Relaxed crystal structures

Li2Sn(OH)6 (P-3), relaxed in r2SCAN+rVV10:
{"group": "P-3", "cell": {"a": 5.413, "c": 4.544}, "sites": [["Li", "2d", "1/3", "2/3", 0.0507], ["Sn", "1a", 0, 0, 0], ["O", "6g", 0.3241, 0.0024, 0.2411], ["H", "6g", 0.3723, 0.1225, 0.4147]]}

Na2(HF)4F2·H2O (C2), relaxed in r2SCAN+rVV10:
{"group": "C2", "cell": {"a": 10.421, "b": 6.001, "c": 5.912, "beta": 126.15}, "sites": [["Na", "4c", 0.2114, 0.746, 0.0918], ["O", "2a", 0, -0.0203, 0], ["F", "4c", 0.3383, 0.4119, 0.2968], ["F", "4c", 0.9339, 0.4559, 0.2051], ["F", "4c", 0.1853, 0.293, 0.4479], ["H", "4c", 0.2765, 0.3599, 0.3667], ["H", "4c", 1.0457, 0.3955, 0.3212], ["H", "4c", 0.0533, 0.0776, 0.1624]]}

K2(HF)4F2·H2O (C2), relaxed in r2SCAN+rVV10:
{"group": "C2", "cell": {"a": 10.402, "b": 7.397, "c": 5.133, "beta": 110.79}, "sites": [["K", "4c", 0.2147, 0.715, 0.1389], ["O", "2a", 0, -0.0498, 0], ["F", "4c", 0.2972, 0.3796, 0.3572], ["F", "4c", 0.914, 0.46, 0.1924], ["F", "4c", 0.0915, 0.2458, 0.3322], ["H", "4c", 0.2048, 0.324, 0.3347], ["H", "4c", 0.9918, 0.3707, 0.257], ["H", "4c", 0.0309, 0.0325, 0.158]]}

Li2(HF)2(HF2)2·H2O (C2), relaxed in r2SCAN+rVV10:
{"group": "C2", "cell": {"a": 10.821, "b": 5.269, "c": 5.948, "beta": 118.1}, "sites": [["Li", "4c", 0.1881, 0.784, 0.0938], ["O", "2a", 0, -0.0643, 0], ["F", "4c", 0.8191, 0.5317, 0.1338], ["F", "4c", 0.0299, 0.3342, 0.2942], ["F", "4c", 0.2288, 0.5927, 0.3837], ["H", "4c", 0.9261, 0.436, 0.2203], ["H", "4c", 0.1508, 0.4809, 0.3583], ["H", "4c", 0.0212, 0.0542, 0.1408]]}

K2(HF)3(HF2)F·H2O (C2/m), relaxed in r2SCAN+rVV10:
{"group": "C2/m", "cell": {"a": 8.486, "b": 8.327, "c": 10.838, "beta": 110.62}, "sites": [["K", "8j", 0.179, 0.2458, 0.8424], ["O", "4i", 0.3622, 0, 0.3221], ["H", "2a", 0, 0, 0], ["H", "2b", 0, 0.5, 0], ["H", "4i", 0.1372, 0, 0.601], ["H", "4i", 0.2882, 0, 0.3728], ["H", "4i", 0.4743, 0, 0.3873], ["H", "8j", 0.1701, 0.3567, 0.3747], ["F", "4g", 0, 0.1372, 0], ["F", "4i", 0.0723, 0, 0.6582], ["F", "4i", 0.2807, 0, 0.5495], ["F", "4i", 0.3643, 0, 0.9978], ["F", "8j", 0.1379, 0.267, 0.313]]}

Li4(B12H12)Cl2 (R-3), relaxed in r2SCAN+rVV10:
{"group": "R-3", "cell": {"a": 7.151, "c": 42.888}, "sites": [["Cl", "3a", 0, 0, 0], ["Cl", "9e", 0.5, 0, 0], ["Li", "18f", 0.1725, 0.3318, 0.0293], ["Li", "6c", 0, 0, 0.1874], ["B", "18f", 0.1632, 0.0553, 0.0742], ["B", "18f", 0.1768, 0.2656, 0.0977], ["B", "18f", 0.2631, 0.0879, 0.1124], ["B", "18f", 0.1086, 0.1632, 0.1362], ["H", "18f", 0.286, 0.1016, 0.0526], ["H", "18f", 0.3006, 0.4507, 0.0919], ["H", "18f", 0.4494, 0.1439, 0.1163], ["H", "18f", 0.1829, 0.2761, 0.1587]]}

(H3O)Na2(HF)2(HF2)F2 (C2/m), relaxed in r2SCAN+rVV10:
{"group": "C2/m", "cell": {"a": 29.744, "b": 3.655, "c": 5.76, "beta": 102.47}, "sites": [["Na", "4i", 0.0774, 0, 0.4332], ["Na", "4i", 0.0775, 0.5, 0.9294], ["O", "4i", 0.2298, 0, 0.1492], ["F", "4i", 0.0391, 0, 0.0519], ["F", "4i", 0.0391, 0.5, 0.5397], ["F", "4i", 0.1128, 0, 0.8176], ["F", "4i", 0.119, 0.5, 0.3245], ["F", "4i", 0.1847, 0, 0.7412], ["F", "4i", 0.1974, 0.5, 0.3444], ["H", "2a", 0, 0, 0], ["H", "2d", 0, 0.5, 0.5], ["H", "4i", 0.1508, 0, 0.7767], ["H", "4i", 0.1548, 0.5, 0.3417], ["H", "4i", 0.2121, 0, -0.0258], ["H", "8j", 0.2185, 0.2158, 0.2321]]}

(H3O)Na2(HF)2(HF2)F2 (C2/m), relaxed in r2SCAN+rVV10:
{"group": "C2/m", "cell": {"a": 29.343, "b": 3.63, "c": 5.823, "beta": 101.01}, "sites": [["Na", "4i", 0.0782, 0, 0.4117], ["Na", "4i", 0.0779, 0.5, 0.9228], ["O", "4i", 0.2003, 0.5, 0.3689], ["F", "4i", 0.0394, 0, 0.0381], ["F", "4i", 0.0394, 0.5, 0.5406], ["F", "4i", 0.115, 0, 0.7944], ["F", "4i", 0.1185, 0.5, 0.2996], ["F", "4i", 0.1906, 0, 0.7535], ["F", "4i", 0.229, 0, 0.1309], ["H", "2a", 0, 0, 0], ["H", "2d", 0, 0.5, 0.5], ["H", "4i", 0.1505, 0, 0.775], ["H", "4i", 0.1614, 0.5, 0.3387], ["H", "4i", 0.2117, 0, 0.9413], ["H", "8j", 0.2117, 0.2878, 0.2879]]}

(H3O)Na2(HF)2(HF2)F2 (P21/c), relaxed in r2SCAN+rVV10:
{"group": "P2_1/c", "cell": {"a": 14.718, "b": 6.701, "c": 5.867, "beta": 87.71}, "sites": [["Na", "4e", 0.1583, 0.6242, 0.4021], ["Na", "4e", 0.1537, 0.1216, 0.4016], ["O", "4e", 0.3723, 0.614, 0.2441], ["F", "4e", 0.0764, 0.1244, 0.7451], ["F", "4e", 0.0779, 0.6282, 0.739], ["F", "4e", 0.236, 0.6221, 0.0558], ["F", "4e", 0.2346, 0.1329, 0.061], ["F", "4e", 0.4579, 0.9499, 0.2542], ["F", "4e", 0.3822, 0.2214, 0.1026], ["H", "4e", -0.0005, 0.1263, 0.7535], ["H", "4e", 0.307, 0.6186, 0.1396], ["H", "4e", 0.3069, 0.1743, 0.0778], ["H", "4e", 0.4253, 0.0702, 0.1883], ["H", "4e", 0.4084, 0.7383, 0.2324], ["H", "4e", 0.4109, 0.5001, 1.2031]]}

(H3O)Li2(HF)2(HF2)F2 (P21/c), relaxed in r2SCAN+rVV10:
{"group": "P2_1/c", "cell": {"a": 15.047, "b": 5.921, "c": 5.169, "beta": 93.86}, "sites": [["Li", "4e", 0.146, 0.6306, 0.4351], ["Li", "4e", 0.1432, 0.1191, 0.4466], ["O", "4e", 0.3563, 0.5846, 0.3105], ["F", "4e", 0.0772, 0.1271, 0.7673], ["F", "4e", 0.0739, 0.623, 0.756], ["F", "4e", 0.2126, 0.6267, 0.112], ["F", "4e", 0.2171, 0.1241, 0.1223], ["F", "4e", 0.476, 0.8927, 0.2564], ["F", "4e", 0.3586, 0.1529, 0.3104], ["H", "4e", 0.0009, 0.125, 0.7563], ["H", "4e", 0.2914, 0.6131, 0.2037], ["H", "4e", 0.2844, 0.1308, 0.2038], ["H", "4e", 0.4307, 0.0116, 0.2757], ["H", "4e", 0.4063, 0.6803, 0.2621], ["H", "4e", 0.3722, 0.4222, 0.2998]]}

(H3O)Na2(HF)2(HF2)F2 (P21/c), relaxed in HSE06+D3:
{"group": "P2_1/c", "cell": {"a": 15.369, "b": 6.702, "c": 6.003, "beta": 93.59}, "sites": [["Na", "4e", 0.1506, 0.6257, 0.4454], ["Na", "4e", 0.1473, 0.1248, 0.4445], ["O", "4e", 0.3654, 0.571, 0.2772], ["F", "4e", 0.073, 0.1235, 0.7648], ["F", "4e", 0.0739, 0.6262, 0.7614], ["F", "4e", 0.2255, 0.6222, 0.1222], ["F", "4e", 0.2249, 0.1272, 0.1269], ["F", "4e", 0.461, 0.8931, 0.2537], ["F", "4e", 0.3674, 0.1757, 0.2278], ["H", "4e", -0.0005, 0.1248, 0.752], ["H", "4e", 0.296, 0.5986, 0.1902], ["H", "4e", 0.2958, 0.1479, 0.173], ["H", "4e", 0.4227, 0.0103, 0.2405], ["H", "4e", 0.4084, 0.6757, 0.2549], ["H", "4e", 0.3882, 0.4375, 0.2524]]}
